Relaxed structures from a DFT study of N on Si's site at the 90° Shockley partial in Si (Fd-3m)

They can include metastable forms and reference structures, such as a clean host or a free molecule. Learned potentials proposed many of the starting structures, and made any amorphous part.

The defect in the dipole's cell (NSi575, charge +1), relaxed in r2SCAN:
576
Lattice="18.8602 -18.9094 0.0129 21.0645 18.9094 -0.0214 0 0 15.3992" pbc="T T T"
Si 19.641 -16.152 0.02
Si 21.83 -15.349 0.018
Si 15.064 -13.016 0.018
Si 21.74 -12.992 0.013
Si 17.287 -12.213 0.017
Si 23.926 -12.163 0.009
Si 10.551 -9.87 0.019
Si 17.26 -9.845 0.012
Si 23.903 -9.823 0.006
Si 19.487 -9.056 0.009
Si 19.52 -6.695 0.009
Si 28.331 -5.958 0.012
Si 8.26 -5.884 0.009
Si 15.072 -5.897 0.004
Si 21.75 -5.904 0.005
Si 15.171 -3.53 0.003
Si 21.857 -3.545 0.005
Si 3.671 -2.756 0.02
Si 17.446 -2.755 0.004
Si 17.738 -0.405 0.012
Si 1.077 0.394 0.032
Si 19.977 0.399 -0.005
Si 34.011 2.649 0.039
Si 20.259 2.748 0.005
Si 7.341 2.794 -0.001
Si 13.743 2.897 0.012
Si 22.508 3.545 0.008
Si 36.216 3.523 0.011
Si 15.951 3.611 0.003
Si 29.365 5.82 0.033
Si 16.014 5.948 0.002
Si 22.617 5.903 0.003
Si 31.61 6.636 0.005
Si 18.227 6.708 -0.003
Si 24.861 6.68 0.01
Si 24.893 9.047 0.003
Si 18.251 9.053 -0.005
Si 13.856 9.821 0.005
Si 20.457 9.848 -0.007
Si 27.129 9.827 0.016
Si 13.847 12.15 0.013
Si 20.423 12.202 -0.013
Si 27.103 12.204 0.001
Si 22.63 12.995 -0.008
Si 22.525 15.353 -0.008
Si 18.082 16.122 -0.004
Si 28.519 -3.638 0.102
Si 3.345 -0.396 0.083
Si 7.629 0.43 0.07
Si 29.332 3.416 0.068
Si 13.349 0.615 0.26
Si 30.83 -3.084 0.368
Si 31.134 -0.751 0.743
Si 11.135 0.618 1.252
N 31.824 -3.916 1.63
Si 33.306 -0.745 1.709
Si 11.721 -3.424 1.804
Si 33.451 -3.122 1.837
Si 10.579 2.87 1.756
Si 16.325 -16.155 1.946
Si 18.525 -15.348 1.945
Si 18.423 -12.992 1.939
Si 25.044 -12.937 1.919
Si 13.897 -12.262 1.94
Si 20.631 -12.2 1.935
Si 13.894 -9.867 1.93
Si 20.599 -9.843 1.931
Si 27.234 -9.769 1.896
Si 16.134 -9.066 1.939
Si 9.433 -9.043 1.944
Si 22.808 -9.044 1.93
Si 29.464 -9.011 1.913
Si 16.169 -6.688 1.94
Si 22.836 -6.694 1.929
Si 29.5 -6.657 1.903
Si 9.437 -6.638 1.93
Si 18.417 -5.908 1.936
Si 25.052 -5.914 1.917
Si 11.689 -5.824 1.868
Si 31.677 -5.702 1.863
Si 25.138 -3.563 1.916
Si 4.829 -3.534 1.947
Si 18.525 -3.544 1.939
Si 20.779 -2.753 1.93
Si 27.346 -2.767 1.916
Si 14.059 -2.7 1.906
Si 21.045 -0.4 1.914
Si 27.606 -0.418 1.905
Si 23.315 0.393 1.866
Si 37.701 0.394 1.919
Si 23.619 2.742 1.923
Si 4.084 2.771 1.932
Si 16.965 2.76 1.933
Si 32.731 3.375 1.936
Si 19.192 3.546 1.931
Si 25.911 3.496 1.924
Si 6.237 3.624 1.902
Si 12.712 3.733 1.917
Si 32.721 5.794 1.926
Si 19.298 5.901 1.924
Si 25.988 5.871 1.926
Si 12.736 6.041 1.923
Si 14.948 6.748 1.928
Si 21.521 6.698 1.926
Si 8.367 6.804 1.856
Si 28.269 9.027 1.94
Si 14.952 9.078 1.929
Si 21.557 9.057 1.921
Si 17.155 9.845 1.917
Si 23.781 9.847 1.924
Si 17.117 12.186 1.908
Si 23.755 12.211 1.92
Si 19.307 12.982 1.912
Si 25.979 13.009 1.925
Si 19.193 15.33 1.909
Si 21.38 16.142 1.917
Si 21.075 18.5 1.929
Si 7.054 -2.705 1.955
Si 14.529 -0.371 2.007
Si 4.481 0.42 2
Si 16.747 0.405 1.959
Si 30.392 2.621 2.048
Si 28.252 6.626 1.966
Si 6.792 -0.338 2.105
Si 29.811 0.305 2.35
Si 11.233 -0.34 3.46
Si 34.235 0.301 3.682
Si 9.47 3.692 3.689
Si 23.9 -9.848 3.848
Si 26.103 -9.067 3.827
Si 12.779 -9.033 3.847
Si 26.107 -6.742 3.835
Si 12.795 -6.632 3.824
Si 28.334 -6.052 3.836
Si 28.284 -3.754 3.798
Si 34.674 -3.659 3.806
Si 24.09 -2.761 3.846
Si 10.66 -2.648 3.752
Si 24.282 -0.406 3.831
Si 36.548 -0.425 3.785
Si 1.1 0.404 3.846
Si 26.49 0.386 3.782
Si 33.979 2.68 3.825
Si 13.685 2.786 3.823
Si 22.522 3.542 3.848
Si 36.204 3.519 3.836
Si 15.991 5.913 3.849
Si 22.629 5.905 3.847
Si 9.455 6.019 3.757
Si 18.209 6.688 3.846
Si 24.875 6.686 3.847
Si 11.646 6.788 3.84
Si 18.239 9.037 3.839
Si 11.643 9.112 3.842
Si 24.911 9.061 3.845
Si 20.446 9.836 3.845
Si 13.828 9.909 3.814
Si 20.412 12.192 3.838
Si 13.809 12.268 3.801
Si 27.147 12.252 3.845
Si 22.618 12.985 3.841
Si 22.509 15.341 3.835
Si 17.992 16.129 3.779
Si 19.65 -16.146 3.869
Si 21.836 -15.34 3.868
Si 15.062 -13.02 3.86
Si 21.739 -12.989 3.859
Si 17.287 -12.22 3.861
Si 23.932 -12.19 3.852
Si 10.55 -9.872 3.865
Si 17.263 -9.853 3.858
Si 19.489 -9.063 3.856
Si 19.523 -6.703 3.855
Si 15.058 -5.87 3.862
Si 21.749 -5.907 3.853
Si 8.324 -5.804 3.863
Si 21.859 -3.553 3.853
Si 15.131 -3.493 3.868
Si 8.309 -3.389 3.853
Si 3.647 -2.765 3.862
Si 17.426 -2.742 3.865
Si 3.333 -0.403 3.868
Si 17.723 -0.392 3.919
Si 13.431 0.427 3.898
Si 19.995 0.397 3.873
Si 20.271 2.748 3.853
Si 26.984 2.708 3.887
Si 7.298 2.899 3.853
Si 15.9 3.559 3.853
Si 29.36 5.816 3.92
Si 31.611 6.631 3.858
Si 27.152 9.859 3.856
Si 16.027 12.933 3.858
Si 29.328 3.413 3.993
Si 7.703 0.607 4.12
Si 30.176 -2.724 4.462
Si 29.834 -0.451 4.65
Si 9.908 0.612 5.121
Si 27.63 -0.553 5.578
Si 10.446 2.858 5.622
Si 11.712 -3.434 5.738
Si 33.406 -0.42 5.734
Si 37.688 0.39 5.702
Si 12.658 3.593 5.746
Si 12.703 5.941 5.75
Si 8.359 6.751 5.708
Si 14.917 9.091 5.746
Si 19.149 15.341 5.718
Si 21.354 16.141 5.74
Si 21.093 18.508 5.738
Si 16.297 -16.16 5.786
Si 18.506 -15.359 5.791
Si 18.415 -12.999 5.789
Si 25.025 -12.942 5.792
Si 13.947 -12.203 5.786
Si 20.625 -12.208 5.786
Si 20.594 -9.851 5.782
Si 13.92 -9.828 5.771
Si 27.197 -9.826 5.753
Si 22.805 -9.059 5.774
Si 29.401 -9.062 5.782
Si 9.433 -9.049 5.792
Si 16.155 -9.047 5.781
Si 16.185 -6.68 5.777
Si 22.827 -6.712 5.775
Si 29.399 -6.739 5.799
Si 9.436 -6.647 5.785
Si 31.6 -6.003 5.804
Si 18.43 -5.905 5.779
Si 25.046 -5.948 5.767
Si 11.684 -5.832 5.763
Si 4.814 -3.551 5.776
Si 25.121 -3.616 5.766
Si 18.539 -3.546 5.778
Si 27.344 -2.859 5.794
Si 20.791 -2.751 5.779
Si 33.695 -2.778 5.765
Si 7.024 -2.708 5.768
Si 14.023 -2.695 5.817
Si 21.062 -0.401 5.793
Si 4.316 0.408 5.821
Si 16.589 0.409 5.843
Si 23.298 0.407 5.78
Si 4.08 2.773 5.781
Si 16.953 2.752 5.779
Si 23.598 2.756 5.784
Si 19.189 3.538 5.774
Si 25.87 3.533 5.791
Si 32.873 3.516 5.791
Si 6.237 3.632 5.797
Si 19.296 5.897 5.77
Si 25.973 5.898 5.783
Si 32.793 5.887 5.778
Si 14.904 6.736 5.754
Si 21.524 6.687 5.772
Si 28.231 6.662 5.815
Si 21.557 9.048 5.767
Si 28.261 9.048 5.788
Si 17.143 9.811 5.763
Si 23.782 9.834 5.771
Si 17.126 12.145 5.766
Si 23.75 12.199 5.763
Si 19.3 12.988 5.756
Si 25.972 12.993 5.768
Si 6.526 -0.372 5.88
Si 14.267 -0.333 5.944
Si 30.644 2.72 5.922
Si 31.59 -3.692 5.975
Si 31.249 0.429 6.251
Si 9.813 -0.371 7.306
Si 10.407 -2.681 7.594
Si 26.741 0.364 7.59
Si 34.52 0.373 7.62
Si 9.464 3.677 7.582
Si 9.442 6 7.635
Si 19.638 -16.152 7.716
Si 21.827 -15.349 7.717
Si 15.075 -12.997 7.717
Si 21.739 -12.991 7.711
Si 17.297 -12.202 7.716
Si 23.924 -12.162 7.708
Si 10.553 -9.865 7.719
Si 17.267 -9.836 7.711
Si 23.901 -9.82 7.705
Si 12.789 -9.052 7.699
Si 19.494 -9.052 7.708
Si 26.109 -9.04 7.681
Si 12.818 -6.666 7.675
Si 19.527 -6.691 7.708
Si 26.131 -6.701 7.699
Si 8.261 -5.885 7.709
Si 15.075 -5.895 7.705
Si 21.758 -5.903 7.704
Si 28.342 -5.932 7.721
Si 34.798 -3.639 7.665
Si 8.182 -3.511 7.696
Si 15.176 -3.529 7.704
Si 21.874 -3.545 7.701
Si 3.659 -2.759 7.707
Si 17.453 -2.755 7.706
Si 24.116 -2.753 7.699
Si 17.739 -0.405 7.712
Si 24.436 -0.405 7.656
Si 36.725 -0.413 7.665
Si 1.074 0.394 7.727
Si 19.978 0.397 7.697
Si 20.26 2.746 7.704
Si 27.019 2.717 7.686
Si 34.018 2.709 7.723
Si 7.34 2.791 7.698
Si 13.742 2.9 7.708
Si 22.509 3.544 7.71
Si 36.229 3.548 7.707
Si 15.948 3.621 7.692
Si 29.362 5.841 7.734
Si 22.619 5.902 7.703
Si 16.007 5.962 7.682
Si 31.614 6.642 7.705
Si 11.646 6.744 7.673
Si 18.225 6.708 7.694
Si 24.863 6.678 7.712
Si 24.895 9.045 7.702
Si 11.644 9.066 7.679
Si 18.248 9.051 7.691
Si 13.848 9.831 7.701
Si 27.131 9.824 7.717
Si 20.453 9.85 7.687
Si 13.829 12.163 7.726
Si 20.421 12.206 7.682
Si 27.105 12.202 7.699
Si 16.023 12.937 7.672
Si 22.628 12.995 7.686
Si 22.509 15.353 7.67
Si 18.092 16.132 7.671
Si 28.392 -3.587 7.762
Si 3.341 -0.399 7.777
Si 7.628 0.428 7.769
Si 29.328 3.449 7.774
Si 30.585 -2.826 7.924
Si 13.349 0.616 7.957
Si 31.148 -0.59 8.41
Si 11.135 0.618 8.95
Si 33.353 -0.606 9.386
Si 11.72 -3.424 9.504
Si 10.578 2.869 9.454
Si 16.324 -16.149 9.646
Si 18.525 -15.347 9.645
Si 18.424 -12.99 9.639
Si 25.024 -12.96 9.619
Si 13.901 -12.257 9.641
Si 20.632 -12.199 9.635
Si 13.897 -9.863 9.631
Si 20.6 -9.842 9.631
Si 27.189 -9.821 9.601
Si 16.138 -9.063 9.639
Si 29.406 -9.096 9.616
Si 9.435 -9.046 9.648
Si 22.809 -9.043 9.632
Si 29.405 -6.777 9.628
Si 16.172 -6.685 9.64
Si 22.839 -6.693 9.631
Si 9.437 -6.639 9.631
Si 18.422 -5.906 9.635
Si 25.055 -5.91 9.625
Si 11.689 -5.825 9.569
Si 25.147 -3.559 9.637
Si 4.818 -3.536 9.64
Si 18.539 -3.543 9.64
Si 33.758 -2.899 9.619
Si 20.8 -2.754 9.635
Si 14.059 -2.699 9.606
Si 21.044 -0.4 9.618
Si 27.614 -0.423 9.61
Si 23.31 0.391 9.58
Si 37.704 0.4 9.619
Si 23.62 2.741 9.625
Si 4.073 2.759 9.631
Si 16.962 2.766 9.625
Si 32.736 3.385 9.643
Si 19.192 3.545 9.629
Si 25.911 3.498 9.636
Si 6.225 3.607 9.601
Si 12.711 3.732 9.614
Si 32.724 5.799 9.628
Si 19.297 5.899 9.621
Si 25.988 5.873 9.631
Si 12.735 6.039 9.62
Si 14.95 6.74 9.618
Si 21.521 6.698 9.624
Si 8.342 6.766 9.556
Si 28.269 9.028 9.645
Si 14.956 9.066 9.62
Si 21.555 9.058 9.617
Si 17.156 9.842 9.614
Si 23.78 9.847 9.622
Si 17.123 12.184 9.608
Si 23.755 12.212 9.616
Si 19.312 12.986 9.609
Si 25.979 13.007 9.623
Si 19.207 15.335 9.597
Si 21.39 16.141 9.605
Si 21.076 18.5 9.626
Si 31.596 -6.011 9.693
Si 27.357 -2.779 9.684
Si 7.047 -2.707 9.651
Si 14.529 -0.369 9.706
Si 4.473 0.412 9.698
Si 16.745 0.409 9.656
Si 28.252 6.627 9.676
Si 31.593 -3.69 9.828
Si 6.787 -0.34 9.804
Si 30.386 2.656 9.754
Si 29.808 0.354 10.053
Si 11.233 -0.34 11.159
Si 34.249 0.329 11.408
Si 9.467 3.682 11.39
Si 26.091 -9.072 11.534
Si 12.779 -9.036 11.549
Si 26.098 -6.745 11.547
Si 12.795 -6.634 11.524
Si 10.657 -2.648 11.45
Si 24.297 -0.407 11.536
Si 36.562 -0.424 11.491
Si 1.096 0.401 11.548
Si 26.512 0.366 11.501
Si 33.985 2.694 11.542
Si 13.684 2.787 11.522
Si 22.521 3.542 11.548
Si 36.209 3.526 11.542
Si 15.993 5.908 11.546
Si 22.627 5.906 11.546
Si 9.451 6.006 11.457
Si 18.21 6.684 11.543
Si 24.874 6.688 11.549
Si 11.643 6.771 11.542
Si 18.243 9.032 11.534
Si 11.641 9.09 11.546
Si 24.909 9.064 11.545
Si 20.448 9.836 11.542
Si 20.419 12.192 11.534
Si 27.146 12.253 11.546
Si 16.03 12.943 11.541
Si 22.623 12.985 11.539
Si 22.507 15.34 11.537
Si 18.114 16.141 11.527
Si 19.646 -16.149 11.57
Si 21.832 -15.344 11.569
Si 15.065 -13.017 11.562
Si 21.734 -12.994 11.561
Si 17.289 -12.217 11.562
Si 23.927 -12.196 11.554
Si 10.551 -9.879 11.569
Si 17.265 -9.851 11.559
Si 23.892 -9.853 11.552
Si 19.492 -9.061 11.557
Si 19.526 -6.701 11.556
Si 28.312 -6.045 11.551
Si 15.058 -5.871 11.562
Si 21.751 -5.905 11.555
Si 8.322 -5.804 11.563
Si 28.342 -3.74 11.58
Si 21.876 -3.552 11.565
Si 34.834 -3.628 11.556
Si 15.133 -3.493 11.565
Si 8.304 -3.389 11.55
Si 3.645 -2.768 11.562
Si 24.113 -2.762 11.576
Si 17.428 -2.74 11.561
Si 3.329 -0.407 11.57
Si 17.721 -0.388 11.618
Si 13.43 0.428 11.598
Si 19.993 0.397 11.575
Si 20.27 2.748 11.553
Si 26.988 2.694 11.593
Si 7.294 2.892 11.553
Si 15.901 3.557 11.55
Si 29.36 5.809 11.633
Si 31.611 6.621 11.566
Si 13.86 9.808 11.553
Si 27.15 9.86 11.558
Si 13.852 12.127 11.569
Si 29.327 3.403 11.714
Si 30.466 -2.874 11.759
Si 7.7 0.601 11.82
Si 29.908 -0.623 12.25
Si 9.905 0.609 12.821
Si 27.703 -0.616 13.245
Si 10.445 2.854 13.324
Si 11.71 -3.434 13.435
Si 33.41 -0.473 13.434
Si 37.686 0.387 13.414
Si 12.657 3.588 13.45
Si 8.358 6.747 13.408
Si 17.141 12.141 13.443
Si 21.094 18.506 13.447
Si 16.298 -16.163 13.491
Si 18.507 -15.361 13.494
Si 18.414 -13.001 13.49
Si 25.024 -12.945 13.492
Si 13.935 -12.223 13.488
Si 20.624 -12.209 13.488
Si 20.592 -9.852 13.485
Si 13.913 -9.842 13.472
Si 27.198 -9.831 13.452
Si 9.431 -9.05 13.492
Si 16.149 -9.055 13.481
Si 22.802 -9.059 13.478
Si 29.404 -9.068 13.482
Si 16.181 -6.685 13.477
Si 22.824 -6.711 13.479
Si 29.411 -6.748 13.491
Si 9.435 -6.647 13.485
Si 31.62 -6.019 13.5
Si 18.427 -5.907 13.478
Si 25.036 -5.939 13.472
Si 11.683 -5.833 13.462
Si 4.811 -3.551 13.479
Si 25.158 -3.605 13.509
Si 18.535 -3.547 13.476
Si 27.395 -2.906 13.531
Si 20.786 -2.751 13.478
Si 33.719 -2.829 13.459
Si 7.022 -2.709 13.469
Si 14.021 -2.695 13.514
Si 21.065 -0.401 13.493
Si 4.315 0.407 13.521
Si 16.587 0.41 13.543
Si 23.303 0.405 13.479
Si 4.079 2.771 13.481
Si 16.952 2.754 13.48
Si 23.599 2.755 13.484
Si 19.188 3.539 13.474
Si 25.872 3.529 13.489
Si 32.855 3.466 13.51
Si 6.236 3.629 13.497
Si 12.704 5.935 13.455
Si 19.295 5.897 13.471
Si 25.973 5.895 13.484
Si 32.781 5.851 13.487
Si 14.917 6.698 13.472
Si 21.522 6.689 13.471
Si 28.23 6.659 13.52
Si 14.943 9.036 13.477
Si 21.556 9.049 13.467
Si 28.26 9.047 13.491
Si 17.153 9.805 13.459
Si 23.78 9.836 13.471
Si 23.75 12.2 13.464
Si 19.315 12.983 13.456
Si 25.971 12.994 13.469
Si 19.199 15.338 13.464
Si 21.389 16.143 13.467
Si 31.595 -3.701 13.618
Si 6.524 -0.373 13.582
Si 14.265 -0.332 13.643
Si 30.634 2.62 13.632
Si 31.221 0.284 13.94
Si 9.813 -0.372 15.006
Si 10.408 -2.681 15.294
Si 24.455 -0.408 15.348
Si 26.778 0.34 15.25
Si 9.465 3.68 15.284
Si 9.445 6.004 15.336
Si 16.04 12.919 15.349
Si 12.786 -9.056 15.398
Si 26.111 -9.044 15.379
Si 12.816 -6.669 15.373
Si 26.122 -6.711 15.392
Si 34.787 -3.661 15.379
Si 8.183 -3.51 15.396
Si 24.091 -2.751 15.394
Si 36.715 -0.428 15.373
Si 34.487 0.289 15.351
Si 27.022 2.698 15.379
Si 11.647 6.747 15.377
Si 11.652 9.071 15.379
